Relaxed crystal structures

Pr3CoO6 (Cmc21), relaxed in r2SCAN+U:
{"group": "Cmc2_1", "cell": {"a": 9.326, "b": 11.652, "c": 5.657}, "sites": [["Pr", "4a", 0, 0.1046, 0], ["Pr", "8b", 0.1954, 0.391, 0.0471], ["Co", "4a", 0, 0.3143, 0.5778], ["O", "4a", 0, 0.284, 0.2606], ["O", "4a", 0, 0.4554, 0.7274], ["O", "8b", 0.1526, 0.2407, 0.7509], ["O", "8b", 0.1595, 0.0132, 0.2768]]}

PtCrO4 (I41md), relaxed in r2SCAN+U:
{"group": "I4_1md", "cell": {"a": 6.342, "c": 6.105}, "sites": [["Pt", "4a", 0, 0, 0], ["Cr", "4a", 0, 0, 0.4916], ["O", "8b", 0, 0.3037, 0.5021], ["O", "8b", 0, 0.309, 0.9911]]}

PtCrO4 (I41md), relaxed in HSE06:
{"group": "I4_1md", "cell": {"a": 6.301, "c": 6.046}, "sites": [["Pt", "4a", 0, 0, 0], ["Cr", "4a", 0, 0, 0.4968], ["O", "8b", 0, 0.2991, 0.5034], ["O", "8b", 0, 0.3102, 0.9904]]}

PtCrO4 (Cmmm), relaxed in r2SCAN+U:
{"group": "Cmmm", "cell": {"a": 6.309, "b": 6.384, "c": 3.056}, "sites": [["Pt", "2a", 0, 0, 0], ["Cr", "2c", 0.5, 0, 0.5], ["O", "4g", 0.3109, 0, 0], ["O", "4j", 0, 0.1968, 0.5]]}
